Relaxed surfaces of BiTi6S13Br (R3)

Miller indices refer to the conventional cell with roughly a = 9.2 Å, c = 18.5 Å. A slab's termination, or an adsorbate's site, needn't be the most stable one. Unless it was free, the lattice is the bulk crystal's, which may come from another functional.

A (0001) slab (2 Bi, 2 Br, 26 S and 12 Ti atoms), relaxed in r2SCAN+rVV10 with the first 14 atoms held:
42
Lattice="9.3459 0 0 -4.673 8.0938 0 0 0 24.0846" pbc="T T F"
S 2.26 0.471 10.243
S 7.808 1.722 10.243
S 1.281 3.803 10.181
S -2.02 5.083 10.181
S 3.951 5.901 10.243
S 0.739 7.302 10.181
Br 4.673 2.698 10.363
S 1.52 3.713 13.722
S -2.217 4.921 13.722
S 0.698 7.553 13.722
S 1.984 0.35 13.823
S 8.05 1.543 13.823
S 4.673 2.698 13.834
S 3.984 6.2 13.823
S 0.7 2.156 7.352
S 0 5.396 7.449
S -3.156 6.41 7.352
S 2.456 7.622 7.352
S 3.984 0.801 7.451
S 6.661 3.05 7.451
S 3.375 4.244 7.451
Ti 6.069 1.077 8.684
Ti 2.571 2.299 8.684
Ti 5.379 4.718 8.684
Bi 0 0 8.899
Ti -0.704 3.546 8.852
Ti 1.954 5.711 8.852
Ti -1.25 6.93 8.852
Ti 0.709 2.018 15.056
Ti -3.28 6.471 15.056
Ti 2.571 7.699 15.056
Ti 3.969 0.844 15.222
Ti 6.63 3.015 15.222
Ti 3.42 4.235 15.222
Bi 0 5.396 15.267
S 5.954 1.103 16.554
S 2.651 2.386 16.554
S -0.721 3.206 16.613
S 5.414 4.605 16.554
S 2.257 5.867 16.613
S -1.536 7.115 16.613
Br 0 0 16.749
